Relaxed structures: La2CuAl6Si4

In La2CuAl6Si4, one La atom in 8 was replaced by Ca or Sr. All runs used one cell of 52 atoms, in which the atoms and the lattice relaxed.

La2CuAl6Si4 (R-3m), relaxed in HSE06 (our DFT code):
{"group": "R-3m", "cell": {"a": 4.171, "c": 52.42}, "sites": [["Al", "6c", 0, 0, 0.0474], ["Al", "6c", 0, 0, 0.1846], ["Al", "6c", 0, 0, 0.32], ["Cu", "3a", 0, 0, 0], ["La", "6c", 0, 0, 0.4323], ["Si", "6c", 0, 0, 0.1361], ["Si", "6c", 0, 0, 0.2705]]}

La2CuAl6Si4 (R-3m), relaxed in HISS (our DFT code):
{"group": "R-3m", "cell": {"a": 4.161, "c": 52.444}, "sites": [["Al", "6c", 0, 0, 0.0473], ["Al", "6c", 0, 0, 0.1846], ["Al", "6c", 0, 0, 0.32], ["Cu", "3a", 0, 0, 0], ["La", "6c", 0, 0, 0.4322], ["Si", "6c", 0, 0, 0.1362], ["Si", "6c", 0, 0, 0.2708]]}

La2CuAl6Si4 (R-3m), relaxed in optB88-vdW (CP2K):
{"group": "R-3m", "cell": {"a": 4.198, "c": 52.805}, "sites": [["Al", "6c", 0, 0, 0.0476], ["Al", "6c", 0, 0, 0.1848], ["Al", "6c", 0, 0, 0.3201], ["Cu", "3a", 0, 0, 0], ["La", "6c", 0, 0, 0.4323], ["Si", "6c", 0, 0, 0.1363], ["Si", "6c", 0, 0, 0.2708]]}

Ca substituting for La in La2CuAl6Si4 (R-3m), 1 in 8, relaxed in r2SCAN (our DFT code):
{"group": "R3m", "cell": {"a": 8.323, "c": 52.673}, "sites": [["Al", "3a", 0, 0, 0.0465], ["Al", "3a", 0, 0, 0.1846], ["Al", "3a", 0, 0, 0.3201], ["Al", "3a", 0, 0, 0.6799], ["Al", "3a", 0, 0, 0.8157], ["Al", "3a", 0, 0, 0.9528], ["Al", "9b", 0.0001, 0.5001, 0.0467], ["Al", "9b", 0.0002, 0.5001, 0.6799], ["Al", "9b", 0.0003, 0.5001, 0.1844], ["Al", "9b", 0.0007, 0.5004, 0.3197], ["Al", "9b", 0.1667, 0.3334, 0.2866], ["Al", "9b", 0.1671, 0.3342, 0.1492], ["Ca", "3a", 0, 0, 0.5679], ["Cu", "3a", 0, 0, 0.9997], ["Cu", "9b", 0.0001, 0.5001, 0], ["La", "3a", 0, 0, 0.432], ["La", "9b", 0.0004, 0.5002, 0.5682], ["La", "9b", 0.1668, 0.3336, 0.7654], ["Si", "3a", 0, 0, 0.1363], ["Si", "3a", 0, 0, 0.2709], ["Si", "3a", 0, 0, 0.7291], ["Si", "3a", 0, 0, 0.8641], ["Si", "9b", 0.0003, 0.5001, 0.7291], ["Si", "9b", 0.0023, 0.5012, 0.2705], ["Si", "9b", 0.1668, 0.3335, 0.4694], ["Si", "9b", 0.1675, 0.3351, 0.1977]]}

Ca substituting for La in La2CuAl6Si4 (R-3m), 1 in 8, relaxed in PBEsol (our DFT code):
{"group": "R3m", "cell": {"a": 8.298, "c": 51.935}, "sites": [["Al", "3a", 0, 0, 0.1801], ["Al", "3a", 0, 0, 0.3149], ["Al", "3a", 0, 0, 0.4528], ["Al", "3a", 0, 0, 0.548], ["Al", "3a", 0, 0, 0.6846], ["Al", "3a", 0, 0, 0.8199], ["Al", "9b", 0.001, 0.5005, 0.6844], ["Al", "9b", 0.1667, 0.3334, 0.6487], ["Al", "9b", 0.1667, 0.3334, 0.7859], ["Al", "9b", 0.1668, 0.3336, 0.1533], ["Al", "9b", 0.1668, 0.3336, 0.8808], ["Al", "9b", 0.1671, 0.3342, 0.5138], ["Ca", "3a", 0, 0, 0.9324], ["Cu", "3a", 0, 0, 0.5004], ["Cu", "9b", 0.1667, 0.3334, 0.8333], ["La", "3a", 0, 0, 0.0677], ["La", "9b", 0.0004, 0.5002, 0.0676], ["La", "9b", 0.1668, 0.3336, 0.2654], ["Si", "3a", 0, 0, 0.2299], ["Si", "3a", 0, 0, 0.3641], ["Si", "3a", 0, 0, 0.6355], ["Si", "3a", 0, 0, 0.77], ["Si", "9b", 0.0001, 0.5001, 0.3645], ["Si", "9b", 0.0019, 0.501, 0.6352], ["Si", "9b", 0.1668, 0.3337, 0.1034], ["Si", "9b", 0.168, 0.336, 0.5637]]}

Ca substituting for La in La2CuAl6Si4 (R-3m), 1 in 8, relaxed in HSE06 (our DFT code):
{"group": "R3m", "cell": {"a": 8.334, "c": 52.412}, "sites": [["Al", "3a", 0, 0, 0.0477], ["Al", "3a", 0, 0, 0.1846], ["Al", "3a", 0, 0, 0.3201], ["Al", "3a", 0, 0, 0.68], ["Al", "3a", 0, 0, 0.8152], ["Al", "3a", 0, 0, 0.9529], ["Al", "9b", 0.0008, 0.5004, 0.1844], ["Al", "9b", 0.1667, 0.3334, 0.1488], ["Al", "9b", 0.1668, 0.3335, 0.6534], ["Al", "9b", 0.1668, 0.3335, 0.3806], ["Al", "9b", 0.1668, 0.3336, 0.286], ["Al", "9b", 0.167, 0.3341, 0.0136], ["Ca", "3a", 0, 0, 0.4323], ["Cu", "3a", 0, 0, 0.0003], ["Cu", "9b", 0.1668, 0.3336, 0.3333], ["La", "3a", 0, 0, 0.5678], ["La", "9b", 0.0002, 0.5001, 0.5677], ["La", "9b", 0.1669, 0.3338, 0.7653], ["Si", "3a", 0, 0, 0.1359], ["Si", "3a", 0, 0, 0.2706], ["Si", "3a", 0, 0, 0.7295], ["Si", "3a", 0, 0, 0.8638], ["Si", "9b", 0.0003, 0.5002, 0.864], ["Si", "9b", 0.0016, 0.5008, 0.1357], ["Si", "9b", 0.1668, 0.3336, 0.6038], ["Si", "9b", 0.1678, 0.3357, 0.0632]]}

Ca substituting for La in La2CuAl6Si4 (R-3m), 1 in 8, relaxed in HISS (our DFT code):
{"group": "R3m", "cell": {"a": 8.312, "c": 52.444}, "sites": [["Al", "3a", 0, 0, 0.047], ["Al", "3a", 0, 0, 0.1848], ["Al", "3a", 0, 0, 0.3201], ["Al", "3a", 0, 0, 0.6799], ["Al", "3a", 0, 0, 0.8155], ["Al", "3a", 0, 0, 0.9524], ["Al", "9b", 0, 0.5, 0.1845], ["Al", "9b", 0.0002, 0.5001, 0.6799], ["Al", "9b", 0.0002, 0.5001, 0.9529], ["Al", "9b", 0.0003, 0.5001, 0.0472], ["Al", "9b", 0.0007, 0.5004, 0.3198], ["Al", "9b", 0.1671, 0.3341, 0.1489], ["Ca", "3a", 0, 0, 0.5678], ["Cu", "3a", 0, 0, 0.9997], ["Cu", "9b", 0.0003, 0.5001, 0], ["La", "3a", 0, 0, 0.4322], ["La", "9b", 0.0005, 0.5003, 0.5681], ["La", "9b", 0.1667, 0.3335, 0.7655], ["Si", "3a", 0, 0, 0.1363], ["Si", "3a", 0, 0, 0.2708], ["Si", "3a", 0, 0, 0.7292], ["Si", "3a", 0, 0, 0.864], ["Si", "9b", 0.0003, 0.5001, 0.7293], ["Si", "9b", 0.0024, 0.5012, 0.2704], ["Si", "9b", 0.1668, 0.3337, 0.4695], ["Si", "9b", 0.1674, 0.3349, 0.1975]]}

Ca substituting for La in La2CuAl6Si4 (R-3m), 1 in 8, relaxed in optB88-vdW (CP2K):
{"group": "R3m", "cell": {"a": 8.385, "c": 52.758}, "sites": [["Al", "3a", 0, 0, 0.1799], ["Al", "3a", 0, 0, 0.3149], ["Al", "3a", 0, 0, 0.4526], ["Al", "3a", 0, 0, 0.5481], ["Al", "3a", 0, 0, 0.6847], ["Al", "3a", 0, 0, 0.8201], ["Al", "9b", 0.0001, 0.5001, 0.5476], ["Al", "9b", 0.0008, 0.5004, 0.6845], ["Al", "9b", 0.1667, 0.3335, 0.7858], ["Al", "9b", 0.1667, 0.3335, 0.1535], ["Al", "9b", 0.1668, 0.3336, 0.6485], ["Al", "9b", 0.1671, 0.3341, 0.5136], ["Ca", "3a", 0, 0, 0.9324], ["Cu", "3a", 0, 0, 0.5003], ["Cu", "9b", 0.1668, 0.3335, 0.8333], ["La", "3a", 0, 0, 0.0677], ["La", "9b", 0.0002, 0.5001, 0.0676], ["La", "9b", 0.1668, 0.3337, 0.2654], ["Si", "3a", 0, 0, 0.2292], ["Si", "3a", 0, 0, 0.3634], ["Si", "3a", 0, 0, 0.6362], ["Si", "3a", 0, 0, 0.7708], ["Si", "9b", 0.0002, 0.5001, 0.3637], ["Si", "9b", 0.0022, 0.5011, 0.6358], ["Si", "9b", 0.1668, 0.3336, 0.1041], ["Si", "9b", 0.1681, 0.3363, 0.5631]]}

Sr substituting for La in La2CuAl6Si4 (R-3m), 1 in 8, relaxed in r2SCAN (our DFT code):
{"group": "R3m", "cell": {"a": 8.334, "c": 52.852}, "sites": [["Al", "3a", 0, 0, 0.1799], ["Al", "3a", 0, 0, 0.3164], ["Al", "3a", 0, 0, 0.4531], ["Al", "3a", 0, 0, 0.5462], ["Al", "3a", 0, 0, 0.6843], ["Al", "3a", 0, 0, 0.8201], ["Al", "9b", 0.0001, 0.5, 0.1798], ["Al", "9b", 0.0002, 0.5001, 0.3159], ["Al", "9b", 0.0002, 0.5001, 0.8199], ["Al", "9b", 0.1668, 0.3336, 0.0179], ["Al", "9b", 0.1668, 0.3336, 0.8799], ["Al", "9b", 0.1669, 0.3338, 0.7866], ["Cu", "3a", 0, 0, 0.4996], ["Cu", "9b", 0.1669, 0.3339, 0.8332], ["La", "3a", 0, 0, 0.0679], ["La", "9b", 0.1668, 0.3336, 0.4015], ["La", "9b", 0.1668, 0.3337, 0.2651], ["Si", "3a", 0, 0, 0.2291], ["Si", "3a", 0, 0, 0.3646], ["Si", "3a", 0, 0, 0.636], ["Si", "3a", 0, 0, 0.7711], ["Si", "9b", 0.0003, 0.5001, 0.7708], ["Si", "9b", 0.0007, 0.5003, 0.3641], ["Si", "9b", 0.002, 0.501, 0.2288], ["Si", "9b", 0.1676, 0.3351, 0.9698], ["Sr", "3a", 0, 0, 0.9321]]}

Sr substituting for La in La2CuAl6Si4 (R-3m), 1 in 8, relaxed in PBEsol (our DFT code):
{"group": "R3m", "cell": {"a": 8.309, "c": 52.093}, "sites": [["Al", "3a", 0, 0, 0.1801], ["Al", "3a", 0, 0, 0.3153], ["Al", "3a", 0, 0, 0.4529], ["Al", "3a", 0, 0, 0.5477], ["Al", "3a", 0, 0, 0.6841], ["Al", "3a", 0, 0, 0.8199], ["Al", "9b", 0.0001, 0.5, 0.82], ["Al", "9b", 0.0002, 0.5001, 0.3151], ["Al", "9b", 0.0005, 0.5002, 0.5475], ["Al", "9b", 0.0006, 0.5003, 0.4527], ["Al", "9b", 0.1668, 0.3335, 0.5136], ["Al", "9b", 0.1668, 0.3337, 0.0178], ["Cu", "3a", 0, 0, 0.5003], ["Cu", "9b", 0.0005, 0.5003, 0.5002], ["La", "3a", 0, 0, 0.9323], ["La", "9b", 0.0002, 0.5001, 0.9321], ["La", "9b", 0.0003, 0.5002, 0.0679], ["Si", "3a", 0, 0, 0.2298], ["Si", "3a", 0, 0, 0.3645], ["Si", "3a", 0, 0, 0.635], ["Si", "3a", 0, 0, 0.7701], ["Si", "9b", 0.0016, 0.5008, 0.3641], ["Si", "9b", 0.1668, 0.3336, 0.5634], ["Si", "9b", 0.167, 0.334, 0.9687], ["Si", "9b", 0.1675, 0.335, 0.1037], ["Sr", "3a", 0, 0, 0.0677]]}

Sr substituting for La in La2CuAl6Si4 (R-3m), 1 in 8, relaxed in HSE06 (our DFT code):
{"group": "R3m", "cell": {"a": 8.345, "c": 52.582}, "sites": [["Al", "3a", 0, 0, 0.18], ["Al", "3a", 0, 0, 0.3162], ["Al", "3a", 0, 0, 0.4525], ["Al", "3a", 0, 0, 0.5468], ["Al", "3a", 0, 0, 0.6846], ["Al", "3a", 0, 0, 0.8201], ["Al", "9b", 0.0001, 0.5001, 0.1798], ["Al", "9b", 0.0002, 0.5001, 0.8198], ["Al", "9b", 0.0003, 0.5002, 0.3157], ["Al", "9b", 0.1668, 0.3337, 0.0182], ["Al", "9b", 0.167, 0.3339, 0.786], ["Al", "9b", 0.167, 0.3339, 0.8804], ["Cu", "3a", 0, 0, 0.4996], ["Cu", "9b", 0.167, 0.334, 0.8332], ["La", "3a", 0, 0, 0.0677], ["La", "9b", 0.1668, 0.3335, 0.4013], ["La", "9b", 0.1669, 0.3338, 0.2653], ["Si", "3a", 0, 0, 0.2295], ["Si", "3a", 0, 0, 0.3646], ["Si", "3a", 0, 0, 0.6359], ["Si", "3a", 0, 0, 0.7708], ["Si", "9b", 0.0003, 0.5002, 0.7704], ["Si", "9b", 0.0008, 0.5004, 0.3641], ["Si", "9b", 0.0018, 0.5009, 0.2291], ["Si", "9b", 0.1676, 0.3351, 0.9698], ["Sr", "3a", 0, 0, 0.9322]]}

Sr substituting for La in La2CuAl6Si4 (R-3m), 1 in 8, relaxed in HISS (our DFT code):
{"group": "R3m", "cell": {"a": 8.323, "c": 52.608}, "sites": [["Al", "3a", 0, 0, 0.0474], ["Al", "3a", 0, 0, 0.1838], ["Al", "3a", 0, 0, 0.3201], ["Al", "3a", 0, 0, 0.6798], ["Al", "3a", 0, 0, 0.8155], ["Al", "3a", 0, 0, 0.9533], ["Al", "9b", 0.0004, 0.5002, 0.8152], ["Al", "9b", 0.0006, 0.5003, 0.9531], ["Al", "9b", 0.0006, 0.5003, 0.0472], ["Al", "9b", 0.1667, 0.3335, 0.6535], ["Al", "9b", 0.1668, 0.3335, 0.0135], ["Al", "9b", 0.1668, 0.3337, 0.5177], ["Cu", "3a", 0, 0, 0.0004], ["Cu", "9b", 0.0006, 0.5003, 0.0001], ["La", "3a", 0, 0, 0.4322], ["La", "9b", 0.0002, 0.5001, 0.432], ["La", "9b", 0.0006, 0.5003, 0.5681], ["Si", "3a", 0, 0, 0.1355], ["Si", "3a", 0, 0, 0.2708], ["Si", "3a", 0, 0, 0.729], ["Si", "3a", 0, 0, 0.864], ["Si", "9b", 0.0017, 0.5008, 0.8635], ["Si", "9b", 0.1668, 0.3337, 0.0627], ["Si", "9b", 0.1671, 0.3341, 0.4694], ["Si", "9b", 0.1675, 0.335, 0.6044], ["Sr", "3a", 0, 0, 0.5679]]}
